Relaxed structures: amorphous Ge7S82Se11

A learned potential made each cell by melting and quenching, and DFT then relaxed it at 0 K.

A cell of the glass, with its volume free (Ge7S82Se11), relaxed in r2SCAN+rVV10:
100
Lattice="14.0589 0 0 0 14.0589 0 0 0 14.0589" pbc="T T T"
Ge 5.462 9.056 0.098
S 3.283 8.399 0.154
Ge 7.794 2.402 0.303
Ge 6.56 13.353 0.5
S 3.584 4.664 0.705
S 6.373 7.064 0.704
S 2.756 2.723 0.831
Se 9.494 0.823 0.851
S 12 4.347 1.202
Ge 11.859 9.045 1.262
S 13.356 2.788 1.366
Ge 13.573 5.952 1.512
S 4.952 12.185 1.551
S 1.68 12.669 1.635
S 13.732 13.162 1.649
S 6.072 10.462 1.762
S 1.746 10.665 1.937
S 8.183 13.543 2.019
S 7.222 3.722 2.052
Se 4.138 1.804 2.234
S 9.593 5.966 2.582
S 13.136 7.823 2.645
S 10.536 10.243 2.639
S 9.031 3.989 2.967
S 0.956 4.969 2.96
S 14.029 3.166 3.23
S 3.99 7.144 3.505
S 13.439 14.009 3.5
S 3.087 1.985 4.246
S 9.559 6.964 4.311
S 4.464 5.413 4.435
S 7.63 7.847 4.39
S 11.478 9.97 4.469
S 3.099 0.083 4.847
S 4.499 8.557 4.936
S 13.607 12.564 4.929
S 9.776 1.063 5.195
S 11.589 3.866 5.345
S 8.012 9.619 5.274
S 11.714 11.801 5.276
S 5.155 14.039 5.417
S 5.484 12.077 5.58
S 11.5 1.905 5.922
S 6.898 2.83 5.882
S 7.96 4.561 6.054
Se 2.906 5.4 6.058
Se 0.992 8.563 6.546
Ge 3.224 7.709 6.61
Se 8.197 1.252 6.745
S 11.133 4.995 7.03
S 1.393 2.253 7.172
S 12.807 6.126 7.264
S 7.596 9.31 7.271
S 1.187 10.545 7.491
S 4.906 11.467 7.475
S 7.208 5.687 7.595
S 3.407 2.101 7.674
Se 10.722 13.253 8.142
S 9.292 8.776 8.312
S 4.45 8.069 8.491
Se 0.277 5.245 8.631
S 6.518 11.912 8.679
S 0.241 1.68 8.755
S 3.972 3.595 8.909
S 11.416 11.303 8.933
S 0.55 13.727 9.074
Se 7.801 4.896 9.55
S 0.773 10.232 9.466
S 9.773 10.3 9.61
S 11.204 0.575 9.808
S 5.953 13.507 9.861
S 9.789 5.845 9.985
S 3.106 7.974 10.019
S 11.089 4.268 10.223
S 14.018 6.496 10.433
S 2.574 9.919 10.422
Se 2.036 13.729 10.678
Se 4.413 2.49 10.883
Se 8.143 1.497 11.168
S 9.947 0.215 11.354
S 6.215 7.367 11.6
S 5.371 12.651 11.629
S 5.17 4.248 11.912
S 13.647 1.663 12.037
S 0.947 3.288 11.99
S 6.242 9.369 12.049
Ge 13.642 5.073 12.123
S 12.458 9.349 12.11
S 11.518 4.28 12.238
S 10.553 8.67 12.314
S 8.519 3.282 12.419
S 0.75 0.112 12.51
S 7.102 12.223 12.689
S 3.551 5.17 12.818
S 7.496 6.707 13.049
S 0.426 6.515 13.63
S 12.599 10.547 13.786
S 5.881 1.313 13.889
S 10.743 7.553 14.05
S 2.009 9.951 14.019

A cell of the glass, with its volume free (Ge7S82Se11), relaxed in r2SCAN+rVV10:
100
Lattice="14.1135 0 0 0 14.1135 0 0 0 14.1135" pbc="T T T"
S 9.77 11.964 0.143
S 13.384 1.839 0.378
S 1.908 10.55 0.464
S 3.469 11.892 0.493
S 6.953 2.226 0.669
S 6.407 0.217 0.923
S 11.445 11.109 0.947
Se 12.614 6.864 1.086
S 4.112 5.555 1.219
S 5.107 10.827 1.161
S 6.19 5.509 1.281
S 10.636 3.123 1.546
S 3.667 3.589 1.459
Se 0.358 5.307 1.475
Ge 8.626 2.303 2.183
S 0.946 10.596 2.262
S 8.769 0.176 2.939
S 6.716 14.091 2.909
S 11.995 7.529 3.012
S 11.87 0.668 3.124
Se 11.285 11.231 3.176
Ge 6.192 4.553 3.33
S 1.005 0.299 3.356
S 4.394 3.198 3.372
Se 11.561 2.917 3.523
Se 10.24 6.08 3.539
S 1.941 9.279 3.51
S 9.771 9.758 3.637
S 8.108 3.624 3.934
S 8.038 10.966 3.884
S 13.272 13.988 4.276
S 4.197 12.345 4.471
S 2 1.286 4.825
S 3.818 6.388 4.76
S 5.893 6.162 4.872
S 6.829 9.726 4.914
Ge 2.793 10.677 5.056
Se 9.352 6.809 5.53
S 13.495 6.379 5.576
Ge 2.832 13.535 5.776
S 9.456 0.24 5.947
S 1.25 11.968 6.018
Se 12.489 8.221 6.199
S 7.435 0.047 6.326
S 6.503 1.897 6.489
S 3.805 9.267 6.519
S 3.17 6.183 6.632
S 2.924 4.107 7.03
S 10.423 5.446 7.028
S 0.165 9.252 7.107
Ge 7.195 10.139 7.131
S 13.58 3.491 7.312
S 14.012 5.473 7.371
S 9.15 11.157 7.537
S 10.42 0.379 7.735
S 10.369 2.491 7.843
S 0.112 0.238 7.939
S 5.667 11.606 7.936
S 3.546 13.997 7.852
S 4.034 10.378 8.212
S 1.904 1.035 8.423
S 7.143 8.257 8.377
S 6.1 2.154 8.457
S 10.911 6.626 8.582
S 12.072 3.082 8.725
S 12.562 11.578 8.722
S 13.69 9.819 8.947
S 3.337 4.176 8.99
Se 7.627 3.63 9.261
Se 9.643 10.108 9.492
S 13.464 13.199 9.528
S 1.8 7.286 9.855
S 7.654 9.376 10.031
S 9.493 6.224 10.061
Se 1.62 5.061 10.161
S 6.283 5.104 10.195
S 8.069 13.774 10.244
S 9.272 1.069 11.138
S 4.81 0.078 11.161
S 0.609 2.25 11.223
S 4.584 8.369 11.162
S 2.5 8.23 11.483
S 6.58 13.233 11.56
Ge 10.794 5.853 11.849
S 12.356 7.484 11.872
S 4.169 3.366 12.038
S 10.824 0.114 12.077
S 11.42 3.726 12.097
S 5.926 4.497 12.103
S 0.848 0.425 12.196
S 10.947 8.956 12.215
S 4.465 1.458 12.679
Ge 13.533 3.354 12.84
Se 5.557 8.076 13.09
S 9.217 6.496 13.368
S 0.743 5.097 13.452
S 6.182 10.144 13.685
S 10.069 8.303 13.945
S 10.189 13.96 14.019
S 1.141 1.044 14.102

A cell of the glass, with its volume free (Ge7S82Se11), relaxed in r2SCAN+rVV10:
100
Lattice="14.1968 0 0 0 14.1968 0 0 0 14.1968" pbc="T T T"
S 7.967 7.08 0.091
Se 3.287 8.495 0.145
S 6.292 10.325 0.073
S 12.832 5.334 0.193
S 6.343 5.863 0.526
Se 1.124 11.441 0.464
S 12.983 1.987 0.762
S 5.056 13.364 0.995
S 0.728 1.535 1.138
S 2.852 10.335 1.249
S 8.733 12.014 1.238
S 5.475 0.985 1.259
Se 12.788 7.375 1.267
Ge 7.568 8.912 1.317
Se 8.737 1.418 1.742
Ge 1.499 3.609 1.661
S 6.977 4.438 1.73
S 9.447 10.128 1.658
S 10.672 7.15 1.957
S 10.647 0.39 2.307
S 13.328 10.042 2.353
S 12.025 1.833 2.612
S 3.529 3.446 2.56
S 2.025 7.617 2.882
S 14.142 4.436 3.021
S 5.204 12.339 2.977
S 6.901 8.522 3.439
S 5.583 6.906 3.491
Ge 0.433 9.036 3.731
S 6.598 5.24 3.783
S 10.389 6.744 3.916
S 2.329 0.133 3.964
S 10.435 4.661 4.094
Ge 1.001 6.09 4.104
S 5.994 13.789 4.095
Ge 2.84 3.211 4.676
S 1.252 1.626 4.885
S 1.483 10.674 4.904
S 13.703 7.426 5.036
S 11.467 10.116 4.961
S 11.765 12.136 5.032
Ge 4.158 0.238 5.266
S 11.916 4.194 5.399
S 2.404 5.17 5.603
S 4.56 2.361 5.832
S 3.931 8.685 5.85
S 8.331 2.324 6.158
S 6.36 10.96 6.227
S 2.219 9.655 6.502
S 12.809 12.548 6.693
S 8.104 6.305 6.783
S 10.231 9.844 6.782
S 9.385 0.896 6.991
S 5.493 9.258 7.019
S 3.878 12.993 6.97
S 6.566 4.908 7.16
S 9.658 11.743 7.194
S 11.012 3.99 7.297
S 5.805 12.495 7.461
Se 11.32 1.965 7.893
S 7.373 3.23 7.865
S 13.392 8.737 8.11
S 11.195 12.57 8.238
S 0.8 7.559 8.26
S 2.353 3.958 8.479
S 0.283 4.367 8.519
S 8.976 6.725 8.547
S 0.967 0.606 8.841
Se 7.768 8.344 9.511
S 13.806 10.316 9.519
S 0.191 6.066 9.581
S 2.795 0.592 9.821
S 5.844 7.311 9.754
S 13.971 13.585 9.884
S 2.976 4.244 10.387
S 2.645 9.561 10.5
S 3.171 11.525 10.454
S 11.072 7.821 10.955
S 0.618 9.513 11.046
S 6.424 3.967 11.092
Ge 2.309 2.271 11.222
Se 8.615 3.568 11.157
S 0.024 2.339 11.437
S 11.276 5.879 11.523
Se 6.019 6.088 11.581
S 13.764 0.425 11.793
S 11.75 11.848 11.968
S 3.902 12.151 12.269
S 13.135 5.722 12.437
S 10.357 8.877 12.564
Se 5.124 9.065 12.937
S 3.494 2.021 13.118
S 10.748 13.228 13.122
S 9.265 3.559 13.237
Se 12.089 10.07 13.249
S 8.876 12.413 13.43
Se 2.311 13.16 13.423
S 3.725 4.03 13.52
S 8.598 1.609 13.769
S 1.855 4.778 13.957

A cell of the glass, with its volume free (Ge7S82Se11), relaxed in r2SCAN+rVV10:
100
Lattice="13.9958 0 0 0 13.9958 0 0 0 13.9958" pbc="T T T"
S 9.163 1.659 0.022
S 9.671 6.892 0.138
Se 1.93 10.147 0.2
S 5.892 10.703 0.168
S 7.737 0.181 0.251
S 12.338 8.634 0.87
S 6.629 4.722 1.058
S 3.013 5.199 1.141
S 13.239 6.796 1.133
S 0.975 11.884 1.195
Ge 4.066 10.116 1.336
S 13.516 1.083 1.41
Se 1.462 3.623 1.536
S 10.408 8.42 1.452
S 11.687 0.211 1.702
S 10.212 1.648 1.779
S 4.314 8.041 2.138
Ge 4.753 4.308 2.238
S 7.893 3.909 2.448
S 4.191 2.152 2.603
S 4.02 11.656 2.925
Ge 1.838 11.455 3.22
S 2.362 2.733 3.343
S 10.63 5.426 3.257
S 10.935 11.104 3.291
S 7.165 9.875 3.432
S 8.626 5.396 3.69
S 1.216 9.412 3.864
Ge 3.085 8.199 4.006
S 10.095 12.782 4.018
S 6.98 11.742 4.133
S 6.866 1.003 4.235
S 11.399 3.739 4.157
S 5.27 5.34 4.2
S 2.124 6.154 4.409
S 12.296 10.478 4.812
S 1.429 12.964 4.827
S 0.254 6.44 5.059
S 8.167 1.929 5.29
Se 6.43 8.472 5.26
S 8.626 12.118 5.316
S 5.322 0.21 5.515
S 4.383 9.091 5.65
S 5.111 3.94 5.742
S 12.05 4.225 6.022
S 12.81 0.338 6.153
S 2.412 11.935 6.313
S 0.183 1.894 6.439
S 9.975 9.022 6.443
S 11.326 10.693 6.526
S 10.935 0.776 6.878
S 3.688 4.584 6.947
S 0.528 6.568 7.193
Se 2.104 1.319 7.347
S 6.405 6.519 7.3
Se 0.944 10.611 7.267
S 10.565 4.018 7.432
Se 6.272 13.903 7.434
S 10.069 5.964 7.84
S 13.014 7.76 7.809
Se 7.074 10.384 7.811
S 4.615 6.327 7.958
S 8.931 9.08 8.117
S 10.351 13.42 8.322
S 7.336 3.27 8.492
Se 5.659 1.807 8.691
S 0.013 11.909 8.834
S 11.641 6.686 8.948
S 2.123 2.327 9.305
S 4.117 9.628 9.394
S 7.232 11.414 9.773
S 10.016 0.437 10.075
S 8.19 3.329 10.319
S 12.697 2.226 10.388
S 1.624 0.86 10.647
S 0.719 11.327 10.628
Se 2.701 8.635 10.802
Ge 5.739 10.153 10.861
S 11.778 0.468 11.064
Se 13.324 9.667 11.295
S 11.441 10.728 11.339
S 3.321 0.008 11.378
S 3.818 6.809 11.376
S 5.166 3.812 11.482
S 6.995 4.637 11.452
S 0.036 5.831 11.501
S 6.757 8.296 11.612
S 1.157 4.262 12.239
Ge 13.447 2.792 12.426
S 10.73 7.091 12.419
S 4.924 11.43 12.515
S 5.571 2.081 12.685
S 5.188 7.504 12.719
S 8.193 12.755 12.883
S 3.815 1.206 13.035
Ge 12.506 5.907 13.172
S 11.393 11.657 13.207
S 0.094 0.876 13.447
S 11.918 3.815 13.688
Se 9.38 11.167 13.909

A cell of the glass, with its volume free (Ge7S82Se11), relaxed in r2SCAN+rVV10:
100
Lattice="14.1371 0 0 0 14.1371 0 0 0 14.1371" pbc="T T T"
Se 10.929 2.435 0.136
Se 0.067 7.658 0.445
S 5.751 3.32 0.559
S 2.259 7.692 0.568
S 0.345 3.592 0.78
S 11.151 12.056 1.332
S 9.253 4.767 1.64
S 2.768 1.428 1.733
S 10.046 13.742 1.787
S 11.406 1.135 1.864
S 4.87 12.208 1.925
S 13.765 6.589 2.337
S 5.86 3.488 2.632
Ge 1.405 2.947 2.653
Se 0.573 12.808 2.748
S 6.699 11.919 2.783
S 3.491 11.117 3.041
Se 8.253 6.095 3.067
S 5.441 1.694 3.412
S 9.36 9.331 3.514
S 7.406 0.907 3.707
S 13.255 8.037 3.697
S 2.73 4.4 3.753
S 9.933 7.42 3.766
S 0.701 9.306 3.924
S 14.072 2.122 4.086
S 2.389 12.451 4.091
S 13.103 13.097 4.181
S 12.046 11.348 4.375
S 6.92 13.217 4.395
S 11.34 4.436 4.697
S 9.722 3.233 4.924
S 10.567 1.305 5.082
S 2.146 8.395 5.071
S 1.446 5.128 5.184
S 8.28 9.831 5.245
Ge 0.697 3.156 5.917
S 5.293 3.45 6.338
S 12.434 10.588 6.257
S 12.088 5.031 6.515
S 9.549 0.443 6.591
Se 4.898 11.454 6.674
S 9.47 9.37 6.822
S 2.169 1.796 6.964
S 1.452 8.354 6.991
Se 0.927 0.01 7.09
Se 6.141 1.638 7.071
S 13.124 3.44 7.327
S 10.71 10.945 7.303
Se 6.364 5.152 7.442
S 4.878 6.747 7.514
S 1.897 10.18 7.841
S 3.922 10.062 8.1
S 5.899 12.734 8.185
Ge 10.549 0.688 8.61
S 2.115 4.95 8.644
Se 4.75 0.375 8.671
Se 8.973 3.696 8.828
S 14.053 0.485 9.095
S 12.362 13.521 9.136
S 6.725 8.995 9.334
S 10.828 2.773 9.429
Ge 3.782 6.237 9.426
S 8.478 7.974 9.435
S 13.392 7.084 9.804
S 8.819 13.875 9.755
S 12.823 9.037 9.948
S 1.233 4.173 10.309
S 7.499 2.726 10.394
S 11.782 5.94 10.391
S 3.107 7.922 10.742
S 2.309 2.469 10.771
S 5.057 5.175 10.917
S 6.883 10.249 10.978
S 2.463 11.232 11.025
S 8.608 1.27 11.149
S 8.17 6.914 11.19
S 0.427 11.532 11.164
S 13.615 9.817 11.72
S 13.466 1.72 11.99
Se 5.818 13.962 12.174
S 12.091 5.252 12.307
Ge 4.207 6.73 12.291
S 10.433 11.607 12.268
Ge 7.305 8.589 12.441
S 11.561 1.3 12.506
S 3.253 2.841 12.543
S 10.293 9.599 12.602
S 3.697 13.693 12.738
S 3.28 11.679 12.853
S 0.55 0.428 13.061
S 11.058 6.466 13.602
S 11.911 12.169 13.601
S 5.636 7.766 13.662
S 9.201 5.592 13.898
S 2.856 5.887 13.873
Ge 1.718 2.068 14.019
S 8.762 9.357 13.967
S 6.807 0.199 14.135
S 7.341 2.171 14.131

A cell of the glass, with its volume free (Ge7S82Se11), relaxed in r2SCAN+rVV10:
100
Lattice="14.0437 0 0 0 14.0437 0 0 0 14.0437" pbc="T T T"
S 7.841 3.495 0.138
S 7.416 5.506 0.073
S 13.867 7.535 0.09
S 8.958 6.73 0.648
S 11.101 4.255 0.702
S 1.431 12.694 1.006
S 6.508 10.391 1.115
S 3.146 3.368 1.283
S 7.773 12.049 1.274
S 12.432 8.003 1.455
S 12.759 3.477 1.569
S 5.082 0.023 1.752
Ge 1.027 9.662 2.167
S 6.666 0.809 2.628
S 0.478 11.792 2.607
S 1.631 3.307 2.703
S 6.034 2.846 2.948
Ge 8.772 7.129 2.897
S 3.122 9.178 2.882
S 13.619 8.218 3.149
Ge 7.169 9.581 3.103
S 11.423 13.295 3.066
S 10.527 1.117 3.158
S 9.376 9.289 3.19
S 6.583 7.401 3.298
Se 12.097 2.583 3.537
S 7.723 3.727 3.598
Se 10.52 5.677 3.734
S 1.729 1.589 3.763
S 2.328 6.173 3.888
Se 4.291 5.16 4.318
Se 6.296 11.345 4.449
S 2.608 8.071 4.546
S 3.515 1.79 4.858
S 11.512 12.643 4.977
Se 8.304 12.265 5.25
S 3.574 3.608 5.741
Ge 7.798 3.246 5.843
Se 13.338 13.701 5.831
S 10.405 5.179 5.9
S 3.069 11.404 5.981
S 6.719 1.306 6.25
S 10.035 3.192 6.172
S 1.136 10.742 6.175
S 5.664 8.007 6.431
S 10.501 8.624 6.385
S 13.464 6.652 6.768
S 8.798 7.595 6.802
S 7.189 9.026 7.127
S 0.037 12.159 7.188
S 0.577 2.496 7.253
S 6.9 4.714 7.315
S 7.889 12.581 7.4
S 1.282 6.905 7.562
S 4.15 10.804 7.637
S 5.586 1.915 7.902
S 12.942 3.321 8.049
Ge 12.014 7.939 7.979
Se 4.607 7.029 8.346
S 2.141 3.048 8.462
S 8.935 11.255 8.55
S 10.741 12.162 8.878
S 4.234 12.375 8.903
Se 7.874 4.065 9.129
S 13.105 9.555 9.15
S 10.988 6.564 9.416
S 6.742 1.997 9.494
S 1.316 6.141 9.472
S 2.543 1.381 9.588
S 10.154 1.274 9.667
S 6.247 7.205 9.693
Ge 12.28 2.048 9.822
S 9.57 7.901 10.169
S 13.588 0.276 10.285
S 6.168 9.189 10.379
S 10.432 13.427 10.45
Se 2.639 11.967 10.461
S 1.478 7.865 10.604
S 13.633 8.563 10.866
S 1.13 1.327 11.051
Se 12.432 3.713 11.493
S 10.089 8.409 12.04
S 11.133 10.286 11.996
S 3.841 5.589 12.234
S 3.725 11.961 12.316
S 8.737 2.861 12.431
S 6.175 9.062 12.385
S 1.99 4.8 12.586
S 3.781 0.022 12.804
Ge 10.923 2.781 13.039
S 4.205 8.77 13.042
S 2.377 2.975 13.486
S 0.171 12.998 13.492
S 5.518 0.341 13.693
S 8.869 12.218 13.665
S 11.435 0.704 13.764
S 4.186 6.893 13.817
S 13.494 0.867 13.984
S 0.773 9.373 13.978
Se 10.782 11.005 13.98
